Relaxed structures from a DFT study of the reaction Cr* + Al(CH3)3(g) → [1 Al in Cr's place]* + Cr(CH3)3(g) at a top Cr atom (originally bonded to 5 O) on bare Cr2O3(01-12)

They can include metastable forms and reference structures, such as a clean host or a free molecule. Learned potentials proposed many of the starting structures, and made any amorphous part.

A molecule (3 C, 1 Cr and 9 H atoms, net moment 3 μB), relaxed in r2SCAN+rVV10:
13
pbc="F F F"
Cr -0.139 -0.358 0.521
C -1.65 -0.514 -0.766
H -1.466 0.063 -1.674
H -1.783 -1.57 -1.03
H -2.565 -0.15 -0.285
C 0.092 1.531 1.105
H 0.912 1.581 1.831
H 0.318 2.187 0.261
H -0.831 1.87 1.588
C 1.543 -1.055 -0.283
H 2.341 -1.007 0.466
H 1.39 -2.101 -0.573
H 1.838 -0.478 -1.162
